Relaxed structures from a DFT study of the aqueous equilibrium [Fe(H2O)6]³⁺ + S2O3²⁻ ⇌ [Fe(S2O3)(H2O)5]⁺ + H2O; ligand, in any protonation state: thiosulfate

They can include metastable forms and fragments. Learned potentials proposed many of the starting structures.

A dissolved species (1 Fe, 10 H, 8 O and 2 S atoms, charge +1, sextet), relaxed in B3LYP-D4 in a continuum of water:
21
pbc="F F F"
Fe 0.376 0.088 -0.405
S -0.542 -2.006 -0.78
S -1.986 -2.33 0.764
O -1.471 -3.471 1.504
O -2.016 -1.094 1.57
O -3.23 -2.569 0.05
O 1.3 2.01 -0.149
O -1.477 1.028 -0.084
O 0.352 0.598 -2.444
O 2.348 -0.585 -0.713
O 0.571 -0.18 1.676
H 1.856 2.135 0.639
H 0.733 2.797 -0.204
H -1.98 0.499 0.576
H -1.437 1.935 0.263
H -0.515 0.669 -2.879
H 0.843 1.403 -2.685
H 2.725 -1.173 -0.037
H 3.015 0.104 -0.875
H -0.296 -0.47 2.039
H 0.829 0.613 2.175

A dissolved species (1 Fe, 8 H, 7 O and 2 S atoms, charge +1, sextet), relaxed in B3LYP-D4 in a continuum of water:
18
pbc="F F F"
Fe 0.097 0.068 -0.087
S 1.207 -1.303 -1.66
S -0.095 -2.691 -0.803
O -0.769 -1.753 0.193
O 0.662 -3.718 -0.12
O -1.041 -3.165 -1.793
O 1.264 1.74 -0.466
O -1.232 0.867 1.351
O 1.381 -0.236 1.556
O -1.292 0.81 -1.455
H 1.939 2.03 0.172
H 0.83 2.54 -0.811
H -0.856 1.22 2.175
H -1.973 1.447 1.109
H 1.584 0.554 2.086
H 1.09 -0.916 2.188
H -1.75 1.641 -1.241
H -1.048 0.866 -2.394

A dissolved species (1 Fe, 10 H, 8 O and 2 S atoms, charge +1, sextet), relaxed in B3LYP-D4 in a continuum of water:
21
pbc="F F F"
Fe 0.011 0.139 -0.478
S 1.436 -1.672 -0.17
S 1.26 -2.12 1.903
O 2.148 -3.245 2.129
O 1.667 -0.896 2.607
O -0.161 -2.437 2.109
O 0.741 1.167 1.173
O -1.321 1.814 -0.647
O -0.781 -0.595 -2.286
O 1.34 1.162 -1.749
O -1.556 -0.73 0.572
H -2.106 1.684 -1.205
H -1.506 -1.238 -2.194
H -1.244 -1.395 1.239
H 1.113 0.56 1.864
H 0.933 1.808 -2.352
H -0.919 2.649 -0.94
H -2.146 -0.113 1.037
H -1.092 0.072 -2.922
H 2.072 1.628 -1.308
H 0.11 1.757 1.619

A dissolved species (1 Fe, 8 H, 7 O and 2 S atoms, charge +1, sextet), relaxed in B3LYP-D4 in a continuum of water:
18
pbc="F F F"
Fe 0.103 0.112 -0.042
S -1.081 2.082 -0.508
S -2.534 1.021 0.564
O -1.72 -0.23 0.845
O -3.661 0.735 -0.3
O -2.848 1.731 1.786
O 1.883 0.569 -0.973
O 0.609 -1.813 0.692
O -0.432 -0.876 -1.81
O 0.989 0.786 1.731
H 2.157 0.105 -1.782
H 2.684 0.756 -0.452
H 1.376 -2.25 0.283
H -0.107 -2.472 0.695
H 0.02 -1.718 -1.991
H -0.451 -0.389 -2.652
H 1.624 0.179 2.149
H 1.39 1.671 1.765

A dissolved species (1 Fe, 10 H, 8 O and 2 S atoms, charge +1, sextet), relaxed in B3LYP-D4 in a continuum of water:
21
pbc="F F F"
Fe -0.035 0.483 -0.128
S 2.197 -0.175 -0.084
S 2.119 -2.225 0.48
O 1.318 -2.886 -0.56
O 3.501 -2.665 0.52
O 1.457 -2.243 1.793
O -2.117 0.995 -0.141
O 0.196 1.59 -1.906
O 0.337 2.331 0.812
O -0.65 -1.179 -1.21
O -0.469 -0.378 1.711
H -2.509 1.19 -1.008
H -2.381 1.725 0.444
H -0.444 2.308 -2.05
H 0.204 1.068 -2.727
H -0.305 3.039 0.632
H 0.433 2.296 1.78
H -1.555 -1.488 -1.035
H -0.048 -1.958 -1.082
H 0.132 -1.138 1.928
H -1.382 -0.69 1.829

A dissolved species (1 Fe, 10 H, 8 O and 2 S atoms, charge +1, sextet), relaxed in B3LYP-D4 in a continuum of water:
21
pbc="F F F"
Fe -0.004 0.141 -0.472
S 1.588 -1.531 -0.176
S 1.406 -2.06 1.875
O 2.384 -3.11 2.089
O 1.693 -0.827 2.623
O 0.015 -2.504 2.042
O 0.542 1.161 1.251
O -1.483 1.695 -0.614
O -0.706 -0.571 -2.324
O 1.273 1.309 -1.664
O -1.502 -0.944 0.466
H -1.15 2.609 -0.622
H -0.722 0.055 -3.068
H -1.145 -1.579 1.139
H 0.983 0.574 1.92
H 2.019 1.737 -1.21
H -2.094 1.627 -1.367
H -2.192 -0.417 0.904
H -1.578 -1.003 -2.311
H 0.845 2.004 -2.194
H -0.17 1.634 1.714

A dissolved species with 12 outer waters (1 Fe, 34 H, 20 O and 2 S atoms, charge +1, sextet), relaxed in B3LYP-D4 in a continuum of water:
57
pbc="F F F"
Fe 0.979 -0.319 -0.211
S 2.369 -2.086 0.56
S 2.165 -2.056 2.652
O 2.988 -3.146 3.148
O 2.615 -0.73 3.107
O 0.723 -2.251 2.925
O 1.528 0.959 1.327
O -0.283 1.178 -0.862
O 0.53 -1.413 -1.887
O 2.526 0.595 -1.333
O -0.639 -1.06 0.897
H -1.221 0.978 -1.108
H 0.062 -2.306 -1.811
H -0.306 -1.6 1.655
H 1.96 0.498 2.089
H 2.274 1.467 -1.679
H -0.175 2.143 -0.642
H -1.239 -0.361 1.309
H 0.027 -0.925 -2.598
H 2.818 0.048 -2.116
H 0.789 1.537 1.698
O 0.199 3.751 -0.233
H 0.024 4.434 -0.898
H 1.181 3.725 -0.117
O 3.057 -1.217 -3.207
H 3.013 -0.972 -4.145
H 2.172 -1.576 -2.993
O -0.842 -3.641 -1.922
H -1.076 -3.558 -2.878
H -1.632 -3.298 -1.448
O -2.737 -2.146 -0.547
H -2.022 -1.875 0.073
H -3.464 -2.464 0.009
O -2.693 0.33 -1.723
H -2.879 -0.544 -1.299
H -3.522 0.831 -1.706
O -0.773 -0.277 4.399
H -0.195 -0.94 3.97
H -1.41 -0.03 3.699
O 0.385 2.2 4.817
H 0.007 1.287 4.748
H -0.07 2.608 5.57
O -2.187 0.661 2.103
H -1.665 1.503 2.093
H -3.063 0.858 1.739
O 2.818 3.289 0.395
H 3.444 3.127 -0.327
H 2.556 2.397 0.707
O -1.353 -3.015 -4.564
H -1.321 -2.045 -4.399
H -2.246 -3.188 -4.897
O -1.041 -0.368 -3.774
H -1.744 -0.012 -3.178
H -0.759 0.369 -4.337
O -0.336 2.558 2.245
H -0.23 3.369 1.716
H -0.087 2.719 3.188
